Relaxed structures from a DFT study of interstitial C near the interface of SiO2 on 4H-SiC(1-100)

They can include metastable forms and reference structures, such as a clean host or a free molecule. Learned potentials proposed many of the starting structures, and made any amorphous part.

A periodic cell (C81H4O69Si112, charge -2), relaxed in HSE06:
266
Lattice="12.3112 0 0 0 10.0772 0 -0.1149 0.7693 25.09" pbc="T T T"
Si 7.627 5.165 0.205
Si 4.531 5.274 0.193
C 7.771 7.069 0.211
C 1.491 7.175 0.25
C 4.61 7.187 0.17
H 3.035 10.019 0.188
Si 1.479 5.284 0.326
Si 10.745 5.136 0.372
C 10.747 7.028 0.39
Si 3.027 2.776 1.133
C 9.149 4.532 1.139
C 6.076 4.57 1.06
Si 3.057 7.753 1.149
Si 6.169 7.764 1.073
Si 12.292 2.638 1.171
Si 6.096 2.684 1.155
Si 9.182 2.687 1.244
C 12.299 4.524 1.175
C 3.034 4.67 1.189
Si 9.215 7.749 1.22
Si 12.281 7.75 1.206
C 3.042 9.621 1.21
C 6.168 9.647 1.176
C 9.19 9.644 1.199
C 12.232 9.628 1.211
Si 4.59 0.193 2.041
C 1.527 2.076 2.031
C 4.548 2.092 2.008
Si 1.498 0.184 2.059
Si 7.662 0.181 2.113
Si 10.72 0.177 2.116
C 7.631 2.076 2.076
C 10.741 2.071 2.078
Si 6.106 5.207 2.888
Si 9.173 5.202 2.929
C 3.048 7.127 2.925
C 6.145 7.107 2.859
Si 3.039 5.24 2.958
Si 12.274 5.19 2.95
C 9.201 7.097 2.958
C 12.28 7.09 2.95
Si 1.504 2.695 3.82
Si 4.565 2.698 3.808
Si 7.644 2.695 3.842
Si 10.733 2.694 3.845
C 1.498 4.584 3.825
C 4.579 4.589 3.803
C 7.637 4.583 3.802
C 10.721 4.581 3.809
Si 1.505 7.736 3.837
Si 4.598 7.74 3.799
Si 7.657 7.724 3.83
C 1.492 9.624 3.826
C 4.589 9.628 3.81
Si 10.74 7.721 3.851
C 7.661 9.612 3.856
C 10.727 9.61 3.861
Si 3.04 0.17 4.711
Si 6.116 0.173 4.726
Si 12.271 0.173 4.734
C 3.033 2.065 4.689
C 6.104 2.067 4.688
C 9.192 2.068 4.716
C 12.273 2.07 4.706
Si 9.193 0.171 4.752
Si 1.48 5.213 5.6
Si 4.577 5.212 5.591
Si 7.647 5.211 5.596
Si 10.719 5.214 5.597
C 1.493 7.108 5.603
C 4.585 7.109 5.572
C 7.653 7.103 5.591
C 10.73 7.105 5.607
C 3.015 4.578 6.445
Si 3.026 2.687 6.467
Si 6.111 2.69 6.468
Si 9.189 2.698 6.502
Si 12.258 2.695 6.488
C 6.11 4.578 6.459
C 9.195 4.585 6.467
C 12.249 4.584 6.48
Si 3.042 7.727 6.489
Si 6.119 7.726 6.493
Si 9.189 7.731 6.506
Si 12.26 7.729 6.509
C 3.033 9.615 6.477
C 6.119 9.614 6.482
C 9.195 9.621 6.507
C 12.264 9.618 6.496
C 4.568 2.048 7.304
C 1.478 2.064 7.346
C 7.647 2.069 7.349
C 10.733 2.076 7.391
Si 1.491 10.246 7.38
Si 4.579 10.235 7.37
Si 7.651 10.256 7.393
Si 10.731 10.254 7.406
Si 3.002 5.206 8.223
C 6.125 7.098 8.245
Si 6.121 5.202 8.254
Si 9.18 5.216 8.267
Si 12.229 5.213 8.274
C 3.036 7.1 8.253
C 9.187 7.111 8.263
C 12.245 7.105 8.278
C 4.527 4.553 9.027
Si 1.465 2.682 9.124
Si 4.574 2.673 9.065
Si 7.634 2.711 9.137
C 1.452 4.572 9.122
C 7.671 4.586 9.103
Si 1.489 7.724 9.146
C 1.48 9.613 9.146
C 4.582 9.589 9.124
C 7.66 9.625 9.144
Si 10.722 2.704 9.192
C 10.708 4.594 9.193
Si 4.61 7.706 9.166
Si 7.646 7.743 9.179
Si 10.697 7.734 9.19
C 10.735 9.625 9.173
C 3.026 2.023 9.895
C 6.081 2.034 9.938
C 9.172 2.064 10.015
Si 3.049 10.203 10.005
C -0.037 2.083 10.099
Si 6.114 10.216 10.06
Si -0.044 10.255 10.081
Si 9.188 10.262 10.054
Si 4.494 5.169 10.79
Si 1.423 5.217 10.903
C 4.606 7.042 10.901
C 1.477 7.107 10.913
C 7.669 7.134 10.916
Si 7.577 5.242 10.965
Si 10.669 5.241 11.004
C 10.674 7.141 10.992
C 5.995 4.492 11.507
Si 3.012 2.675 11.6
Si 6.015 2.686 11.691
C 2.956 4.558 11.698
Si 3.096 7.67 11.739
Si 9.171 2.68 11.791
C 9.126 4.539 11.831
Si 12.247 7.745 11.792
C 3.057 9.543 11.773
C 6.131 9.643 11.807
C 9.196 9.698 11.841
Si -0.042 2.734 11.924
C 12.215 4.633 11.92
Si 9.106 7.82 11.868
C -0.036 9.609 11.873
Si 6.171 7.263 12.12
C 1.588 2.029 12.648
C 4.475 2.064 12.58
C 7.56 2.181 12.641
C 6.416 5.439 12.636
Si 4.602 10.239 12.635
C 10.709 2.063 12.705
Si 1.564 10.203 12.662
Si 7.599 10.363 12.679
Si 10.74 10.276 12.778
O 3.233 6.918 13.205
O 9.067 4.769 13.28
O 12.214 7.091 13.298
Si 2.982 5.318 13.395
O 8.901 7.569 13.511
Si 0.064 5.498 13.602
H 10.634 2.467 13.722
O 6.317 7.755 13.746
Si 7.467 4.598 13.79
O 2.103 2.5 13.93
O 7.314 2.93 13.867
Si 3.752 2.772 14.09
H 4.553 9.834 14.056
O 1.552 5.229 14.15
O 1.731 9.697 14.199
O 7.75 9.857 14.242
O 3.971 4.395 14.3
Si 7.693 8.237 14.417
O 10.86 9.801 14.361
O 11.424 5.128 14.861
O 7.267 5.047 15.337
O 4.195 2.124 15.485
Si 1.826 8.999 15.637
O 2.87 7.752 15.739
Si 11.278 9.446 15.879
O 7.784 7.925 16.016
O 0.307 8.528 15.98
Si 11.313 4.722 16.405
O 5.175 6.416 16.413
O 11.026 3.134 16.52
Si 6.255 5.2 16.567
O 11.657 0.681 16.727
O 10.082 8.779 16.708
O 2.354 10.109 16.712
Si 4.092 7.54 16.792
Si 4.231 2.891 16.898
O 5.535 3.81 16.99
O 2.989 3.917 17.106
O 10.033 5.446 17.076
O 4.703 9.049 17.073
O 0.42 4.975 17.212
Si 8.631 8.43 17.31
Si 11.759 2.063 17.472
O 0.984 2.482 17.733
Si 3.658 10.177 17.672
Si 1.564 3.988 17.839
O 7.261 5.44 17.796
O 4.213 1.607 17.91
O 7.851 9.695 18.031
Si 8.819 5.611 18.139
O 3.373 7.116 18.198
O 8.849 7.234 18.424
O 11.104 2.089 18.947
O 3.249 9.619 19.147
O 9.046 4.411 19.243
O 1.867 4.379 19.38
Si 3.397 8.046 19.52
Si 8.062 10.255 19.558
O 9.633 9.859 19.702
O 7.93 1.837 19.832
O 4.857 7.824 20.169
Si 8.632 3.283 20.359
O 2.128 7.646 20.422
O 11.744 8.195 20.351
Si 11.34 2.163 20.543
O 7.053 9.359 20.526
Si 10.729 9.401 20.785
Si 1.252 4.369 20.866
O 0.246 3.112 21.002
Si 0.669 7.377 21.05
O 11.604 0.659 21.098
O 9.969 2.786 21.13
O 0.444 5.771 21.052
Si 6.141 8.103 21.095
O 6.963 6.708 21.267
O 7.826 4.201 21.465
O 2.465 4.164 21.953
O 9.738 8.969 21.977
Si 7.82 5.669 22.184
O 9.263 6.434 22.372
O 0.67 7.912 22.561
O 5.505 8.355 22.555
Si 9.406 7.892 23.096
O 2.947 8.984 23.145
Si 2.751 4.515 23.507
Si 4.483 8.933 23.641
O 7.32 5.482 23.724
Si 1.417 8.794 23.667
O 0.764 10.298 23.709
O 4.099 5.423 23.768
O 4.972 10.497 23.759
O 7.647 0.893 23.884
O 10.488 0.858 23.919
O 1.463 5.422 23.913
O 8.03 8.236 23.929
H 10.677 5.501 24.048
O 10.678 8.107 24.077
Si 11.977 1.026 24.591
Si 6.175 1.114 24.582
Si 9.067 1.198 24.632
O 2.86 3.264 24.571
O -0.099 2.643 24.779
O 5.963 2.721 24.762
O 9.078 2.819 24.83

A periodic cell (C80H4O69Si112), relaxed in r2SCAN:
265
Lattice="12.3112 0 0 0 10.0772 0 -0.1149 0.7693 25.09" pbc="T T T"
Si 7.625 5.196 0.202
Si 4.528 5.31 0.18
C 7.764 7.101 0.207
C 1.487 7.213 0.231
C 4.606 7.224 0.156
H 3.031 10.068 0.181
Si 1.478 5.323 0.318
Si 10.749 5.174 0.364
C 10.746 7.066 0.38
Si 6.093 2.727 1.147
Si 3.025 2.817 1.137
C 6.072 4.612 1.064
C 9.152 4.575 1.144
Si 3.053 7.798 1.128
Si 6.162 7.808 1.056
Si 9.183 2.731 1.237
Si 12.293 2.683 1.166
C 12.3 4.569 1.184
C 3.032 4.711 1.193
Si 9.214 7.794 1.201
Si 12.282 7.794 1.188
C 3.04 9.666 1.204
C 6.165 9.691 1.167
C 9.19 9.689 1.188
C 12.233 9.672 1.2
Si 4.589 0.24 2.03
C 1.524 2.123 2.043
C 4.549 2.139 2.017
Si 1.496 0.231 2.05
Si 7.661 0.227 2.098
Si 10.721 0.222 2.105
C 7.63 2.123 2.079
C 10.741 2.117 2.083
Si 6.104 5.257 2.885
Si 9.175 5.251 2.926
C 3.046 7.179 2.922
C 6.143 7.157 2.859
Si 12.277 5.239 2.955
Si 3.038 5.291 2.955
C 9.202 7.148 2.955
C 12.28 7.141 2.951
Si 1.505 2.747 3.827
Si 7.645 2.747 3.84
Si 10.735 2.744 3.845
Si 4.564 2.751 3.81
C 1.502 4.637 3.848
C 4.578 4.642 3.815
C 7.638 4.635 3.811
C 10.721 4.632 3.826
Si 1.505 7.789 3.832
Si 4.595 7.794 3.789
Si 7.657 7.777 3.819
Si 10.74 7.773 3.845
C 1.492 9.677 3.832
C 4.588 9.682 3.814
C 7.661 9.665 3.857
C 10.729 9.662 3.864
Si 3.04 0.227 4.709
Si 6.116 0.23 4.719
Si 9.195 0.225 4.746
Si 12.271 0.228 4.735
C 3.036 2.123 4.711
C 6.104 2.124 4.705
C 9.192 2.123 4.73
C 12.273 2.125 4.725
Si 1.487 5.271 5.619
Si 4.575 5.273 5.592
Si 7.648 5.271 5.594
Si 10.723 5.27 5.606
C 1.496 7.167 5.617
C 4.584 7.17 5.582
C 7.654 7.163 5.599
C 10.731 7.161 5.62
Si 3.028 2.751 6.483
Si 6.111 2.751 6.474
Si 9.196 2.752 6.506
Si 12.262 2.754 6.499
C 3.03 4.642 6.49
C 6.11 4.639 6.476
C 9.191 4.642 6.492
C 12.252 4.644 6.51
Si 3.042 7.791 6.492
Si 6.119 7.792 6.484
Si 9.191 7.79 6.504
Si 12.263 7.79 6.514
C 3.034 9.679 6.492
C 6.119 9.679 6.494
C 9.198 9.679 6.52
C 12.264 9.678 6.513
C 4.574 2.126 7.343
Si 1.491 0.234 7.389
Si 4.577 0.232 7.369
Si 7.656 0.234 7.392
Si 10.733 0.237 7.416
C 1.482 2.129 7.375
C 7.649 2.129 7.371
C 10.736 2.137 7.416
Si 6.108 5.278 8.244
Si 3.018 5.274 8.266
Si 9.192 5.279 8.273
Si 12.237 5.277 8.296
C 3.038 7.169 8.281
C 6.123 7.169 8.258
C 9.186 7.171 8.284
C 12.249 7.17 8.302
Si 1.468 2.751 9.146
Si 4.574 2.753 9.098
Si 7.647 2.76 9.14
C 4.566 4.645 9.127
C 7.65 4.651 9.119
C 4.582 9.673 9.138
Si 10.733 2.765 9.209
C 1.464 4.642 9.162
C 10.703 4.658 9.231
Si 1.488 7.796 9.168
Si 4.599 7.793 9.154
Si 7.65 7.801 9.174
Si 10.705 7.8 9.202
C 1.483 9.682 9.17
C 7.663 9.682 9.17
C 10.733 9.689 9.2
C 3.032 2.105 9.94
C 6.098 2.112 9.978
C 9.175 2.129 10.039
Si 3.043 10.284 10.022
Si 6.115 10.317 10.024
C -0.032 2.148 10.133
Si -0.042 10.321 10.103
Si 9.193 10.328 10.08
Si 1.443 5.29 10.936
Si 4.545 5.295 10.894
Si 7.629 5.307 10.871
C 4.631 7.19 10.942
Si 10.685 5.305 11.046
C 1.483 7.181 10.95
C 7.645 7.205 10.971
C 10.671 7.208 11.013
Si 3.007 2.756 11.644
Si 6.039 2.724 11.73
C 6.09 4.586 11.655
Si 9.17 2.729 11.809
C 2.991 4.648 11.756
C 9.101 4.597 11.838
Si 3.079 7.762 11.786
Si 12.243 7.811 11.831
C 3.057 9.632 11.799
C 6.13 9.779 11.816
C 12.23 4.695 11.947
Si 6.146 7.881 11.883
Si 9.136 7.893 11.902
C -0.042 9.674 11.897
C 9.183 9.785 11.893
Si -0.039 2.799 11.957
C 4.486 2.165 12.622
C 1.589 2.082 12.7
C 10.702 2.137 12.735
Si 1.551 10.247 12.707
Si 4.559 10.35 12.678
Si 7.624 0.415 12.774
C 7.574 2.318 12.771
Si 10.751 10.343 12.819
O 6.23 4.842 13.079
O 3.255 6.986 13.236
O 8.873 4.75 13.312
O 12.178 7.142 13.332
Si 2.964 5.395 13.469
O 6.337 7.602 13.519
O 8.929 7.576 13.521
Si 0.04 5.546 13.635
H 10.639 2.536 13.756
Si 7.464 3.994 13.768
O 2.107 2.529 14.012
H 4.58 9.886 14.081
Si 3.746 2.835 14.173
O 1.527 5.304 14.194
O 1.735 9.616 14.192
O 7.625 9.786 14.254
O 3.921 4.456 14.391
Si 7.638 8.148 14.37
O 10.86 9.862 14.386
O 11.375 5.091 14.838
O 7.062 4.258 15.3
O 4.306 2.14 15.498
Si 1.802 8.877 15.628
O 2.812 7.591 15.752
Si 11.229 9.383 15.898
O 7.665 7.806 15.954
O 0.261 8.461 15.953
O 5.168 6.191 16.274
Si 11.324 4.637 16.387
O 11.035 3.04 16.451
Si 6.198 4.922 16.53
O 9.979 8.651 16.578
O 2.367 9.996 16.665
O 11.557 0.557 16.85
Si 4.09 7.322 16.751
Si 4.212 2.741 17.001
O 4.699 8.843 17.01
O 2.947 3.741 17.127
O 10.079 5.376 17.094
O 0.441 4.874 17.162
O 5.475 3.684 17.276
Si 8.544 8.339 17.253
Si 11.694 1.991 17.499
O 7.342 5.365 17.534
Si 3.662 9.972 17.643
O 0.927 2.371 17.778
O 4.216 1.396 17.905
Si 1.528 3.874 17.868
O 7.804 9.63 17.964
Si 8.822 5.537 18.104
O 3.438 6.878 18.18
O 8.784 7.162 18.38
O 11.002 2.132 18.948
O 3.218 9.396 19.088
O 8.961 4.36 19.232
O 1.812 4.323 19.392
Si 3.398 7.835 19.498
Si 8.041 10.189 19.506
O 9.616 9.778 19.616
O 7.913 1.772 19.804
O 4.854 7.682 20.166
O 11.726 8.128 20.312
Si 8.589 3.225 20.367
O 2.112 7.456 20.384
Si 11.291 2.128 20.548
O 7.027 9.294 20.466
Si 10.706 9.342 20.724
Si 1.203 4.32 20.889
O 0.214 3.049 21.022
Si 0.639 7.306 21.04
O 11.576 10.682 21.032
O 0.366 5.705 21.089
Si 6.134 8.044 21.078
O 9.923 2.739 21.156
O 6.977 6.667 21.267
O 7.807 4.156 21.485
O 9.709 8.948 21.926
O 2.437 4.144 21.96
Si 7.828 5.632 22.193
O 9.268 6.409 22.385
O 0.67 7.921 22.523
O 5.501 8.354 22.529
Si 9.399 7.891 23.074
O 2.944 8.999 23.111
Si 2.741 4.527 23.502
Si 1.409 8.815 23.63
Si 4.482 8.953 23.609
O 7.315 5.477 23.736
O 0.758 10.324 23.683
O 4.974 10.518 23.736
O 4.09 5.443 23.762
O 7.644 0.93 23.867
O 10.49 0.895 23.895
O 1.455 5.444 23.911
O 8.021 8.26 23.903
H 10.694 5.514 24.049
O 10.678 8.144 24.048
Si 6.169 1.15 24.561
Si 11.98 1.063 24.569
Si 9.068 1.239 24.608
O 2.856 3.285 24.583
O -0.096 2.684 24.775
O 5.953 2.759 24.757
O 9.079 2.861 24.824
